Relaxed point defects in BaSm5Al3Si9ON20 (P1)

Each is one defect in a periodic cell, named by the atoms that it adds and removes. Nearby atoms may have rearranged, and its site needn't be the most stable one. Unless it was free, the lattice is the bulk crystal's, which may come from another functional.

One interstitial Ag atom (AgAl6Ba2N40O2Si18Sm10, charge -2, atomic moments summing to 0.5 μB), loosely relaxed in r2SCAN:
79
Lattice="0.0232 4.7631 -8.2443 6.0986 -9.5139 -0.0011 -6.1661 -4.7451 -8.2446" pbc="T T T"
Ba -6.058 -0.034 -16.378
N -1.423 -6.915 -15.165
N -4.611 -2.965 -14.756
Si -0.134 -6.471 -14.19
N -0.46 -4.809 -13.791
Sm -3.06 -4.741 -13.759
N -4.818 -0.08 -13.592
Al -4.584 -1.884 -13.304
Si -1.56 -1.842 -13.146
Si -0.02 -9.042 -12.68
N -0.118 -7.255 -12.574
N -3.033 -2.288 -12.441
N -3.067 -7.192 -12.297
Si -0.121 -4.298 -12.162
N -0.091 -2.489 -12.174
N -4.638 -4.769 -11.819
N 1.417 -4.775 -11.666
Si -1.622 -6.726 -11.552
Al 1.549 -6.589 -11.582
N -1.517 -5.009 -11.428
N 0.329 -9.541 -11.038
Sm -3.113 0.095 -10.957
Si -0.094 -11.174 -10.627
Si -0.024 -1.586 -10.597
Sm -3.25 -3.504 -10.385
Sm 3.104 -3.638 -10.255
N -1.461 -7.604 -10.078
N -1.513 1.874 -10.067
N 1.46 -7.42 -9.979
N -1.587 -1.671 -9.976
Si 0.061 -8.332 -9.789
Si 0.044 1.261 -9.708
N 1.287 -2.038 -9.563
N 1.161 -11.587 -9.525
Ba -0.525 -4.187 -9.035
Al -1.666 -10.546 -8.339
N 2.872 -9.581 -8.285
N -0.049 -9.304 -8.272
Sm -3.082 -7.096 -8.259
O -3.191 -4.725 -8.322
O 3.661 -4.735 -8.338
Al -1.631 -0.94 -8.321
N 2.966 -0.063 -8.338
Si 1.449 -10.507 -8.19
Sm 2.925 -6.995 -8.208
Si 1.522 -0.949 -8.22
N 0.006 0.23 -8.249
Ag 0.718 -5.505 -6.977
N -1.381 -2.09 -6.937
N 1.403 -11.292 -6.657
Si -0.085 -8.369 -6.732
N 1.471 -1.671 -6.655
Si 0.002 1.178 -6.746
N 4.842 -7.194 -6.612
N -1.442 -7.34 -6.462
N 1.478 -7.85 -6.384
Sm 2.97 -3.666 -6.32
Sm -2.957 -3.66 -6.242
Si -0.087 -1.68 -5.943
Sm 3.041 -9.563 -5.519
N -0.46 -0.006 -5.538
Si 4.589 -6.64 -4.992
Al 1.602 -6.816 -4.882
N 4.616 -4.931 -4.853
N 1.555 -4.966 -4.839
N -1.454 -4.905 -4.73
Si 0.087 -4.281 -4.323
N -0.047 -2.492 -4.323
N 3.228 -7.299 -4.238
N -2.967 -2.287 -4.127
N 6.076 -7.251 -3.982
Si -0.043 0.469 -3.917
Si -1.546 -1.933 -3.252
Al 1.557 -1.819 -3.272
N -1.274 -0.258 -2.99
Sm 3.012 -4.776 -2.818
N 0.369 -4.691 -2.659
N 4.523 -6.515 -1.759
N 1.269 -2.371 -1.541

One interstitial Ag atom (AgAl6Ba2N40O2Si18Sm10, atomic moments summing to 0.6 μB), loosely relaxed in r2SCAN:
79
Lattice="0.0232 4.7631 -8.2443 6.0986 -9.5139 -0.0011 -6.1661 -4.7451 -8.2446" pbc="T T T"
N -1.342 -6.982 -15.235
N -4.621 -2.965 -14.762
Si -0.143 -6.426 -14.222
N -0.548 -4.749 -13.865
Sm -3.134 -4.698 -13.732
N -4.883 -0.118 -13.656
Al -4.59 -1.899 -13.298
Si -1.556 -1.814 -13.185
Si -0.039 -9.067 -12.703
N -0.117 -7.268 -12.628
N -3.005 -2.319 -12.464
N -3.068 -7.111 -12.335
Si -0.099 -4.279 -12.245
N -0.075 -2.486 -12.199
N 1.476 -4.823 -11.931
Al 1.581 -6.652 -11.733
N -4.622 -4.729 -11.715
Si -1.606 -6.748 -11.581
N -1.4 -5.036 -11.385
N 0.371 -9.592 -11.079
Sm -3.083 0.019 -10.96
Si -0.081 -11.211 -10.626
Si -0.001 -1.674 -10.57
Sm -3.039 -3.586 -10.27
Sm 2.98 -3.637 -10.303
N -1.498 -7.719 -10.159
N 1.43 -7.448 -10.068
N -1.489 1.838 -10.054
Si 0.042 -8.407 -9.852
N -1.555 -1.747 -9.947
Ag 0.356 -5.446 -9.786
Si 0.07 1.207 -9.711
N -4.905 -2.118 -9.532
N 1.307 -2.053 -9.525
Al -1.664 -10.565 -8.349
N 2.886 -9.593 -8.341
N -0.048 -9.309 -8.314
Sm -3.084 -7.102 -8.271
Sm 2.935 -7.051 -8.278
Ba 6.055 -4.786 -8.276
Al -1.616 -0.983 -8.309
Si 1.452 -10.503 -8.23
O -3.035 -4.724 -8.217
O 3.31 -4.744 -8.227
Si 1.514 -0.978 -8.181
N 2.968 -0.094 -8.249
N 0.007 0.202 -8.231
Ba -0.19 -4.366 -7.376
Si -0.092 -8.309 -6.806
N -1.446 -2.029 -6.826
Si -0.013 1.189 -6.735
N 1.407 -11.194 -6.648
N 4.783 -7.219 -6.601
N -1.337 -7.144 -6.564
N 1.4 -1.758 -6.636
N 1.458 -7.717 -6.538
Sm 3.103 -3.581 -6.218
Sm -3.203 -3.535 -6.204
Si -0.125 -1.611 -5.858
Sm 3.051 -9.489 -5.593
N -0.435 0.037 -5.473
N 1.366 -4.879 -5.171
Al 1.535 -6.708 -5.031
Si 4.549 -6.641 -4.975
N -1.482 -4.864 -4.794
N 4.578 -4.93 -4.819
Si 0.049 -4.26 -4.3
N -0.051 -2.465 -4.267
N 3.119 -7.196 -4.247
N -2.912 -2.312 -4.133
N 6.044 -7.252 -3.984
Si -0.032 0.488 -3.843
Si -1.529 -1.931 -3.221
Al 1.563 -1.796 -3.249
N 4.829 -9.763 -2.905
Sm 3.01 -4.828 -2.801
N 0.403 -4.758 -2.688
N 4.521 -6.54 -1.767
N 1.292 -2.421 -1.546

One interstitial Ag atom (AgAl6Ba2N40O2Si18Sm10, charge +2, atomic moments summing to 0.8 μB), loosely relaxed in r2SCAN:
79
Lattice="0.0232 4.7631 -8.2443 6.0986 -9.5139 -0.0011 -6.1661 -4.7451 -8.2446" pbc="T T T"
Ba -5.688 -0.402 -16.059
N -1.329 -7.06 -15.405
N -4.657 -2.908 -14.807
Si -0.17 -6.479 -14.258
N -0.598 -4.81 -13.853
Sm -3.167 -4.649 -13.745
N -4.805 -0.09 -13.561
Al -4.585 -1.9 -13.285
Si -1.588 -1.815 -13.223
Si 0.004 -8.989 -12.662
N -0.126 -7.209 -12.602
N -3.019 -2.365 -12.49
N -3.037 -7.048 -12.31
N -0.121 -2.466 -12.258
Si -0.164 -4.264 -12.219
N 1.434 -4.712 -11.898
N -4.624 -4.709 -11.813
Si -1.58 -6.659 -11.523
Al 1.55 -6.498 -11.54
N -1.361 -4.973 -11.226
N 0.429 -9.475 -11.028
Sm -3.084 0.039 -11.042
Si -0.083 -11.098 -10.689
Si -0.109 -1.647 -10.63
Sm -3.14 -3.57 -10.29
N -1.523 -7.673 -10.126
N -1.487 1.816 -10.091
N -1.667 -1.706 -10.042
N 1.259 -7.137 -9.855
Si 0.038 -8.291 -9.791
Si 0.072 1.179 -9.771
N 1.032 -11.69 -9.531
N 1.044 -2.173 -9.428
Al -1.689 -10.439 -8.383
N 2.832 -9.649 -8.386
Al -1.65 -1.027 -8.358
N 2.888 -0.096 -8.364
N -0.096 -9.309 -8.317
Sm 2.975 -7.201 -8.264
Sm -3.035 -7.144 -8.298
Ba 0.118 -4.685 -8.347
N -0.027 0.19 -8.274
Si 1.394 -10.552 -8.24
O -3.121 -4.781 -8.227
Si 1.451 -0.998 -8.192
O 2.926 -4.831 -8.095
N -1.348 -2.145 -6.949
Si -0.139 -8.359 -6.797
Si -0.03 1.168 -6.775
N 1.382 -11.252 -6.67
N 4.884 -7.11 -6.674
N 1.406 -7.766 -6.595
N -1.383 -7.199 -6.581
N 1.45 -1.662 -6.604
Sm -3.016 -3.531 -6.201
Sm 3.005 -3.523 -6.107
Si -0.12 -1.651 -5.917
Sm 2.964 -9.535 -5.54
N -0.51 0.028 -5.523
N 1.269 -4.851 -5.337
Al 1.466 -6.651 -5.188
Si 4.613 -6.577 -5.051
N -1.541 -4.873 -4.799
N 4.627 -4.882 -4.811
N 3.133 -7.247 -4.565
Si 0.003 -4.259 -4.405
N -0.081 -2.464 -4.307
N 3.116 -11.752 -4.083
N 6.03 -7.215 -4.006
Si -0.036 0.503 -3.907
Al 1.535 -1.763 -3.286
Si -1.537 -1.928 -3.235
N -1.186 -0.264 -2.879
N 0.408 -4.781 -2.764
Sm 2.988 -4.586 -2.773
Ag 2.348 -7.674 -2.691
N 4.464 -6.348 -1.877
N 1.331 -2.483 -1.61
Sm 4.295 -8.515 -1.082

One interstitial Ag atom (AgAl6Ba2N40O2Si18Sm10, charge +1), loosely relaxed in HSE06:
79
Lattice="0.0232 4.7631 -8.2443 6.0986 -9.5139 -0.0011 -6.1661 -4.7451 -8.2446" pbc="T T T"
N -1.339 -6.994 -15.244
N -4.619 -2.992 -14.756
Si -0.151 -6.425 -14.217
N -0.57 -4.751 -13.846
Sm -3.165 -4.708 -13.746
N -4.884 -0.112 -13.662
Al -4.586 -1.897 -13.307
Si -1.554 -1.819 -13.195
Si -0.024 -9.048 -12.693
N -0.113 -7.249 -12.611
N -3 -2.318 -12.465
N -3.043 -7.07 -12.347
Si -0.095 -4.264 -12.244
N -0.078 -2.479 -12.215
N 1.483 -4.79 -11.885
Al 1.581 -6.636 -11.707
N -4.621 -4.723 -11.741
Si -1.591 -6.732 -11.559
N -1.345 -5.013 -11.291
N 0.425 -9.543 -11.061
Sm -3.046 -0.025 -10.964
Si -0.053 -11.178 -10.631
Si -0.008 -1.686 -10.582
Sm -3.071 -3.577 -10.276
N -1.519 -7.72 -10.145
N -1.486 1.808 -10.071
N 1.356 -7.308 -9.968
N -1.572 -1.748 -9.974
Si 0.031 -8.376 -9.827
Ag 0.354 -5.359 -9.829
Si 0.077 1.187 -9.721
N -4.893 -2.103 -9.532
N 1.262 -2.135 -9.516
Al -1.664 -10.558 -8.352
N 2.901 -9.598 -8.34
N -0.043 -9.304 -8.305
Sm -3.126 -7.128 -8.263
Sm 2.99 -7.104 -8.259
O 3.119 -4.767 -8.263
Ba 6.065 -4.807 -8.255
Al -1.611 -1.023 -8.308
N 2.945 -0.113 -8.293
Si 1.453 -10.489 -8.224
O -3.051 -4.735 -8.223
Si 1.499 -1.013 -8.193
N 0.007 0.182 -8.238
Ba -0.248 -4.525 -7.392
N -1.404 -2.123 -6.853
Si -0.089 -8.317 -6.795
Si -0.015 1.169 -6.739
N 1.405 -11.171 -6.635
N 4.806 -7.205 -6.599
N -1.33 -7.142 -6.581
N 1.419 -1.752 -6.626
N 1.466 -7.726 -6.534
Sm 3.089 -3.574 -6.218
Sm -3.219 -3.512 -6.197
Si -0.12 -1.637 -5.869
Sm 3.031 -9.473 -5.558
N -0.467 0.017 -5.487
N 1.359 -4.864 -5.204
Al 1.546 -6.696 -5.036
Si 4.568 -6.625 -4.97
N -1.468 -4.862 -4.827
N 4.589 -4.913 -4.8
N 3.133 -7.19 -4.255
Si 0.058 -4.264 -4.303
N -0.052 -2.47 -4.266
N -2.925 -2.32 -4.124
N 6.051 -7.244 -3.982
Si -0.038 0.485 -3.857
Al 1.566 -1.792 -3.257
Si -1.526 -1.941 -3.227
N 4.826 -9.768 -2.91
Sm 3.035 -4.788 -2.797
N 0.426 -4.78 -2.695
Sm 3.045 -8.338 -2.08
N 4.54 -6.497 -1.789
N 1.295 -2.435 -1.555

One interstitial Ag atom (AgAl6Ba2N40O2Si18Sm10, atomic moments summing to 0.6 μB), loosely relaxed in HSE06:
79
Lattice="0.0232 4.7631 -8.2443 6.0986 -9.5139 -0.0011 -6.1661 -4.7451 -8.2446" pbc="T T T"
N -1.344 -6.985 -15.234
N -4.617 -2.971 -14.756
Si -0.146 -6.422 -14.22
N -0.553 -4.747 -13.862
Sm -3.138 -4.691 -13.723
N -4.88 -0.11 -13.654
Al -4.585 -1.896 -13.295
Si -1.555 -1.817 -13.179
Si -0.037 -9.065 -12.698
N -0.122 -7.266 -12.626
N -3.004 -2.331 -12.46
N -3.063 -7.114 -12.34
Si -0.102 -4.282 -12.239
N -0.076 -2.487 -12.199
N 1.478 -4.817 -11.925
Al 1.583 -6.651 -11.733
N -4.619 -4.727 -11.723
Si -1.603 -6.747 -11.579
N -1.408 -5.032 -11.381
N 0.381 -9.589 -11.076
Sm -3.075 0.024 -10.955
Si -0.079 -11.206 -10.624
Si 0 -1.673 -10.571
Sm -3.04 -3.579 -10.273
Sm 2.992 -3.626 -10.313
N -1.5 -7.723 -10.158
N 1.44 -7.447 -10.062
N -1.488 1.829 -10.063
N -1.559 -1.742 -9.955
Si 0.046 -8.402 -9.853
Ag 0.338 -5.46 -9.796
Si 0.075 1.206 -9.717
N -4.905 -2.117 -9.532
N 1.311 -2.054 -9.529
Al -1.666 -10.559 -8.348
N 2.886 -9.589 -8.35
N -0.042 -9.306 -8.314
Sm -3.094 -7.103 -8.264
Sm 2.94 -7.065 -8.273
Ba 6.045 -4.793 -8.287
Al -1.618 -0.985 -8.309
N 2.965 -0.084 -8.254
Si 1.449 -10.496 -8.233
O 3.292 -4.752 -8.234
O -3.053 -4.715 -8.218
Si 1.514 -0.974 -8.184
N 0.011 0.204 -8.233
Ba -0.194 -4.372 -7.369
Si -0.089 -8.308 -6.803
N -1.451 -2.037 -6.826
Si -0.012 1.186 -6.733
N 1.406 -11.186 -6.647
N 4.784 -7.222 -6.599
N -1.335 -7.145 -6.561
N 1.402 -1.752 -6.636
N 1.468 -7.726 -6.536
Sm 3.105 -3.581 -6.208
Sm -3.212 -3.524 -6.202
Si -0.127 -1.613 -5.862
Sm 3.038 -9.49 -5.583
N -0.445 0.034 -5.476
N 1.37 -4.876 -5.178
Al 1.539 -6.709 -5.031
Si 4.554 -6.645 -4.971
N -1.482 -4.866 -4.792
N 4.579 -4.932 -4.813
Si 0.053 -4.262 -4.303
N -0.054 -2.466 -4.269
N 3.124 -7.202 -4.244
N -2.911 -2.314 -4.141
N 6.042 -7.254 -3.98
Si -0.034 0.483 -3.846
Al 1.566 -1.798 -3.251
Si -1.527 -1.933 -3.229
N 4.824 -9.764 -2.909
Sm 3.019 -4.827 -2.799
N 0.414 -4.761 -2.692
N 4.518 -6.531 -1.771
N 1.298 -2.423 -1.543

One interstitial Ag atom (AgAl6Ba2N40O2Si18Sm10, charge -1), loosely relaxed in HSE06:
79
Lattice="0.0232 4.7631 -8.2443 6.0986 -9.5139 -0.0011 -6.1661 -4.7451 -8.2446" pbc="T T T"
Ba -6.105 -0.034 -16.385
N -1.431 -6.914 -15.167
N -4.61 -2.99 -14.753
Si -0.154 -6.45 -14.189
Sm -3.093 -4.763 -13.751
N -0.51 -4.784 -13.797
N -4.831 -0.084 -13.603
Al -4.58 -1.889 -13.31
Si -1.546 -1.828 -13.177
Si -0.025 -9.041 -12.678
N -0.123 -7.245 -12.575
N -3.011 -2.305 -12.468
N -3.055 -7.164 -12.299
Si -0.121 -4.298 -12.176
N -0.097 -2.491 -12.163
N -4.638 -4.76 -11.822
N 1.426 -4.763 -11.695
Al 1.551 -6.581 -11.582
Si -1.61 -6.717 -11.538
N -1.48 -4.996 -11.378
N 0.344 -9.541 -11.042
Sm -3.109 0.109 -10.938
Si -0.09 -11.17 -10.626
Si -0.032 -1.583 -10.593
Sm -3.261 -3.486 -10.42
Sm 3.105 -3.634 -10.251
N -1.46 -7.609 -10.072
N -1.519 1.86 -10.081
N 1.476 -7.428 -9.982
N -1.595 -1.703 -9.978
Si 0.068 -8.333 -9.796
Si 0.041 1.254 -9.712
N 1.175 -11.584 -9.53
N 1.252 -2.068 -9.55
Ba -0.602 -4.21 -8.928
N 2.951 -0.064 -8.36
Al -1.671 -10.541 -8.344
N 2.886 -9.586 -8.29
N -0.033 -9.299 -8.275
Sm -3.113 -7.128 -8.262
O -3.142 -4.715 -8.299
O 3.641 -4.744 -8.328
Al -1.627 -0.97 -8.313
N 0 0.221 -8.252
Si 1.448 -10.492 -8.193
Sm 2.954 -7.018 -8.231
Si 1.51 -0.956 -8.221
Ag 0.788 -5.567 -6.966
N -1.351 -2.163 -6.951
Si -0.074 -8.36 -6.74
Si -0.006 1.167 -6.744
N 1.39 -11.256 -6.646
N 4.84 -7.197 -6.603
N 1.479 -1.662 -6.646
N -1.368 -7.245 -6.528
N 1.495 -7.855 -6.368
Sm 2.99 -3.648 -6.308
Sm -3.055 -3.585 -6.208
Si -0.086 -1.689 -5.943
Sm 3.033 -9.523 -5.5
N -0.482 -0.019 -5.541
Si 4.599 -6.644 -4.98
N 1.56 -4.971 -4.852
Al 1.606 -6.834 -4.842
N -1.436 -4.887 -4.805
N 4.609 -4.932 -4.841
Si 0.092 -4.282 -4.325
N -0.042 -2.493 -4.32
N 3.239 -7.307 -4.219
N -2.964 -2.278 -4.137
N 6.08 -7.254 -3.98
Si -0.051 0.465 -3.921
Si -1.539 -1.934 -3.262
Al 1.558 -1.816 -3.268
N -1.279 -0.257 -2.985
Sm 3.029 -4.773 -2.831
N 0.367 -4.699 -2.664
N 4.523 -6.518 -1.764
N 1.258 -2.369 -1.535

One interstitial Ag atom (AgAl6Ba2N40O2Si18Sm10, charge -2, atomic moments summing to 0.5 μB), relaxed in HSE06:
79
Lattice="0.0232 4.7631 -8.2443 6.0986 -9.5139 -0.0011 -6.1661 -4.7451 -8.2446" pbc="T T T"
Ba -6.09 -0.043 -16.358
N -1.425 -6.92 -15.164
N -4.609 -2.966 -14.757
Si -0.136 -6.469 -14.191
N -0.471 -4.812 -13.786
Sm -3.067 -4.729 -13.755
N -4.816 -0.076 -13.597
Al -4.582 -1.882 -13.301
Si -1.559 -1.849 -13.139
Si -0.019 -9.046 -12.679
N -0.119 -7.257 -12.575
N -3.033 -2.297 -12.434
N -3.064 -7.193 -12.301
Si -0.119 -4.302 -12.161
N -0.092 -2.491 -12.17
N -4.634 -4.763 -11.819
N 1.424 -4.772 -11.67
Si -1.618 -6.729 -11.556
Al 1.556 -6.59 -11.583
N -1.514 -5.01 -11.42
N 0.343 -9.544 -11.04
Sm -3.104 0.101 -10.947
Si -0.094 -11.172 -10.624
Si -0.021 -1.583 -10.595
Sm -3.256 -3.494 -10.391
Sm 3.113 -3.636 -10.254
N -1.459 -7.61 -10.083
N -1.512 1.867 -10.076
N 1.468 -7.424 -9.977
N -1.588 -1.669 -9.98
Si 0.065 -8.336 -9.794
Si 0.048 1.261 -9.713
N 1.293 -2.033 -9.564
N 1.162 -11.589 -9.523
Ba -0.512 -4.162 -9.033
Al -1.67 -10.546 -8.34
N 2.869 -9.576 -8.293
N -0.046 -9.302 -8.272
Sm -3.08 -7.109 -8.259
O -3.202 -4.728 -8.324
O 3.645 -4.74 -8.337
Al -1.633 -0.94 -8.321
N 2.965 -0.054 -8.342
N 0.01 0.234 -8.251
Si 1.445 -10.501 -8.19
Sm 2.925 -7.003 -8.214
Si 1.521 -0.941 -8.22
Ag 0.694 -5.511 -6.973
N -1.386 -2.093 -6.935
N 1.405 -11.281 -6.654
Si -0.088 -8.373 -6.726
N 1.473 -1.665 -6.654
Si 0.001 1.179 -6.744
N 4.838 -7.194 -6.61
N -1.453 -7.352 -6.455
N 1.479 -7.852 -6.385
Sm 2.978 -3.656 -6.32
Sm -2.954 -3.658 -6.241
Si -0.089 -1.676 -5.947
Sm 3.033 -9.56 -5.518
N -0.468 -0.004 -5.539
Si 4.593 -6.646 -4.986
Al 1.603 -6.818 -4.88
N 1.564 -4.961 -4.844
N 4.614 -4.935 -4.846
N -1.456 -4.908 -4.726
Si 0.09 -4.284 -4.324
N -0.049 -2.493 -4.327
N 3.229 -7.308 -4.235
N -2.963 -2.287 -4.136
N 6.072 -7.252 -3.979
Si -0.044 0.467 -3.919
Si -1.541 -1.936 -3.261
Al 1.56 -1.818 -3.273
N -1.278 -0.258 -2.994
Sm 3.019 -4.774 -2.824
N 0.381 -4.69 -2.661
N 4.519 -6.512 -1.765
N 1.272 -2.37 -1.536

One interstitial Ag atom (AgAl6Ba2N40O2Si18Sm10, charge -3), loosely relaxed in HSE06:
79
Lattice="0.0232 4.7631 -8.2443 6.0986 -9.5139 -0.0011 -6.1661 -4.7451 -8.2446" pbc="T T T"
N -1.645 -6.563 -15.015
N -4.696 -3.018 -14.707
Si -0.186 -6.348 -14.22
N -0.336 -4.667 -13.775
Sm -3.059 -4.773 -13.688
N -4.769 -0.109 -13.474
Al -4.591 -1.924 -13.267
Si -1.565 -1.786 -13.146
Si -0.015 -9 -12.675
N -0.137 -7.201 -12.614
N -3 -2.349 -12.453
N -3.052 -7.057 -12.342
N -0.061 -2.429 -12.196
Si -0.02 -4.225 -12.142
N -4.648 -4.728 -11.727
N 1.522 -4.72 -11.71
Si -1.592 -6.653 -11.56
Al 1.549 -6.541 -11.586
N -1.34 -4.959 -11.326
N 0.278 -9.442 -11.023
Sm -3.158 0.008 -11.01
Si -0.06 -11.085 -10.618
Si 0.029 -1.594 -10.611
Sm -2.89 -3.448 -10.276
Sm 3.032 -3.614 -10.177
N -1.523 1.765 -10.169
N -1.556 -7.577 -10.142
N -1.539 -1.591 -10.045
N 1.335 -7.278 -9.92
Si -0.029 -8.273 -9.757
N -4.739 -1.937 -9.78
Si 0.05 1.217 -9.739
N 1.217 -2.102 -9.507
Ba -5.452 -4.445 -8.976
Al -1.677 -10.391 -8.327
N -0.325 -9.062 -8.269
Sm 2.986 -7.103 -8.3
O -2.904 -4.948 -8.305
O 2.391 -4.721 -8.297
Al -1.598 -1.168 -8.274
Sm -3.095 -7.213 -8.23
Si -4.041 -1.57 -8.224
Si 1.479 -0.964 -8.222
N -0.018 0.203 -8.248
N 2.988 -9.604 -8.1
Ba -0.096 -4.852 -8.034
Ag 5.079 -5.409 -7.128
N -1.117 -2.388 -6.967
Si -0.094 -8.254 -6.788
N 1.268 -11.418 -6.724
Si -0.071 1.091 -6.697
N 1.452 -7.588 -6.563
N 1.544 -1.614 -6.622
N -1.366 -7.12 -6.5
N 4.594 -7.498 -6.34
Sm 3.06 -3.557 -6.305
Sm -3.095 -3.538 -6.33
Si -0.011 -1.735 -5.913
Sm 2.951 -9.363 -5.561
N -0.484 -0.114 -5.502
N 1.286 -4.794 -5.313
Al 1.502 -6.595 -5.051
Si 4.495 -6.674 -4.806
N -1.525 -4.85 -4.716
N 4.595 -4.943 -4.746
Si 0.024 -4.24 -4.36
N -0.044 -2.467 -4.279
N -2.985 -2.236 -4.176
N 3.012 -7.07 -4.108
N 6.003 -7.257 -3.941
Si -0.063 0.449 -3.898
Si -1.566 -1.936 -3.289
Al 1.562 -1.804 -3.27
N 4.795 -9.765 -2.941
Sm 3.04 -4.743 -2.77
N 0.501 -4.715 -2.738
N 4.61 -6.565 -1.657
N 1.266 -2.392 -1.555
N 2.849 -4.822 -0.261

One interstitial Ag atom (AgAl6Ba2N40O2Si18Sm10, charge +3), relaxed in HSE06:
79
Lattice="0.0232 4.7631 -8.2443 6.0986 -9.5139 -0.0011 -6.1661 -4.7451 -8.2446" pbc="T T T"
Ba -5.65 -0.434 -16.029
N -1.347 -7.049 -15.391
N -4.662 -2.903 -14.804
Si -0.172 -6.478 -14.252
N -0.574 -4.809 -13.828
Sm -3.172 -4.638 -13.734
N -4.803 -0.085 -13.53
Al -4.581 -1.903 -13.268
Si -1.586 -1.81 -13.22
Si -0.009 -8.986 -12.646
N -0.121 -7.194 -12.589
N -3.012 -2.369 -12.479
N -3.027 -7.029 -12.312
N -0.109 -2.447 -12.27
Si -0.156 -4.232 -12.203
N -4.617 -4.693 -11.822
N 1.472 -4.603 -11.827
Si -1.567 -6.631 -11.522
Al 1.566 -6.449 -11.508
N -1.347 -4.947 -11.21
Sm -3.079 0.035 -11.051
N 0.379 -9.494 -11.008
Si -0.146 -11.118 -10.708
Si -0.089 -1.65 -10.642
Sm -3.147 -3.56 -10.302
N -1.528 -7.642 -10.118
N -1.488 1.798 -10.105
N -1.644 -1.724 -10.044
Si 0.025 -8.288 -9.786
N 1.259 -7.143 -9.85
Si 0.076 1.173 -9.776
N 0.917 -11.731 -9.517
N 1.096 -2.208 -9.472
Al -1.73 -10.453 -8.385
N 2.795 -9.674 -8.442
Ba 0.142 -4.674 -8.384
Al -1.668 -1.031 -8.369
N 2.872 -0.079 -8.386
Si 1.348 -10.569 -8.258
N -0.126 -9.319 -8.32
Sm 2.972 -7.22 -8.276
Sm -3.02 -7.14 -8.278
N -0.025 0.179 -8.281
O -3.143 -4.779 -8.231
Si 1.449 -1.004 -8.212
O 2.983 -4.847 -8.091
N -1.386 -2.121 -6.933
Si -0.139 -8.371 -6.791
Si -0.029 1.153 -6.773
N 1.374 -11.257 -6.681
N 4.886 -7.114 -6.679
N 1.419 -7.783 -6.611
N -1.379 -7.209 -6.574
N 1.438 -1.668 -6.624
Sm -3.017 -3.544 -6.19
Sm 3.002 -3.52 -6.102
Si -0.129 -1.648 -5.923
Sm 2.956 -9.587 -5.579
N -0.522 0.026 -5.518
N 1.291 -4.852 -5.323
Al 1.453 -6.658 -5.209
Si 4.635 -6.578 -5.061
N -1.54 -4.866 -4.793
N 4.609 -4.888 -4.796
N 3.157 -7.341 -4.611
Si 0.01 -4.259 -4.403
N -0.083 -2.462 -4.312
N 3.112 -11.711 -4.086
N 6.013 -7.223 -4.014
Si -0.04 0.495 -3.903
Al 1.532 -1.746 -3.288
Si -1.529 -1.922 -3.234
N 0.426 -4.783 -2.765
Sm 2.976 -4.472 -2.756
N -1.166 -0.266 -2.848
Ag 2.488 -7.587 -2.729
N 4.341 -6.425 -1.923
N 1.356 -2.504 -1.618
Sm 4.38 -8.555 -1.001

One interstitial Ag atom (AgAl6Ba2N40O2Si18Sm10, charge +2, atomic moments summing to 0.8 μB), loosely relaxed in HSE06:
79
Lattice="0.0232 4.7631 -8.2443 6.0986 -9.5139 -0.0011 -6.1661 -4.7451 -8.2446" pbc="T T T"
Ba -5.697 -0.43 -16.057
N -1.333 -7.064 -15.407
N -4.659 -2.908 -14.806
Si -0.175 -6.477 -14.264
N -0.618 -4.81 -13.861
Sm -3.179 -4.634 -13.74
N -4.809 -0.085 -13.565
Al -4.585 -1.899 -13.28
Si -1.589 -1.814 -13.222
Si -0.001 -8.99 -12.66
N -0.133 -7.208 -12.607
N -3.018 -2.371 -12.489
N -3.037 -7.058 -12.312
N -0.126 -2.464 -12.261
Si -0.177 -4.263 -12.229
N 1.428 -4.707 -11.923
N -4.616 -4.708 -11.814
Si -1.579 -6.66 -11.527
Al 1.552 -6.494 -11.545
N -1.368 -4.972 -11.229
N 0.435 -9.472 -11.028
Sm -3.073 0.032 -11.036
Si -0.086 -11.093 -10.686
Si -0.107 -1.644 -10.632
Sm -3.141 -3.559 -10.307
N -1.524 -7.673 -10.127
N -1.49 1.804 -10.097
N -1.668 -1.703 -10.045
N 1.265 -7.133 -9.855
Si 0.041 -8.286 -9.794
Si 0.074 1.175 -9.773
N 1.036 -11.684 -9.534
N 1.048 -2.168 -9.438
Al -1.692 -10.434 -8.381
N 2.833 -9.639 -8.39
Al -1.651 -1.029 -8.356
N 2.885 -0.088 -8.373
N -0.092 -9.304 -8.319
Sm -3.03 -7.152 -8.294
Sm 2.969 -7.2 -8.265
Ba 0.142 -4.667 -8.333
N -0.024 0.191 -8.273
Si 1.391 -10.542 -8.244
O -3.152 -4.782 -8.239
Si 1.448 -0.995 -8.197
O 2.97 -4.828 -8.094
N -1.349 -2.156 -6.948
Si -0.141 -8.357 -6.797
Si -0.034 1.163 -6.768
N 1.382 -11.235 -6.669
N 4.876 -7.121 -6.665
N 1.41 -7.771 -6.597
N -1.382 -7.194 -6.584
N 1.452 -1.658 -6.606
Sm -3.023 -3.532 -6.194
Sm 3.013 -3.53 -6.104
Si -0.121 -1.651 -5.917
Sm 2.949 -9.531 -5.554
N -0.516 0.023 -5.515
N 1.27 -4.844 -5.345
Al 1.458 -6.65 -5.191
Si 4.615 -6.584 -5.041
N -1.547 -4.87 -4.791
N 4.619 -4.888 -4.795
N 3.126 -7.262 -4.565
Si 0.003 -4.259 -4.405
N -0.082 -2.465 -4.307
N -2.976 -2.226 -4.089
N 6.026 -7.221 -4
Si -0.034 0.495 -3.899
Al 1.537 -1.766 -3.283
Si -1.531 -1.927 -3.234
N -1.168 -0.268 -2.852
N 0.418 -4.78 -2.768
Sm 3 -4.575 -2.757
Ag 2.342 -7.701 -2.699
N 4.458 -6.357 -1.877
N 1.339 -2.49 -1.604
Sm 4.33 -8.506 -1.058
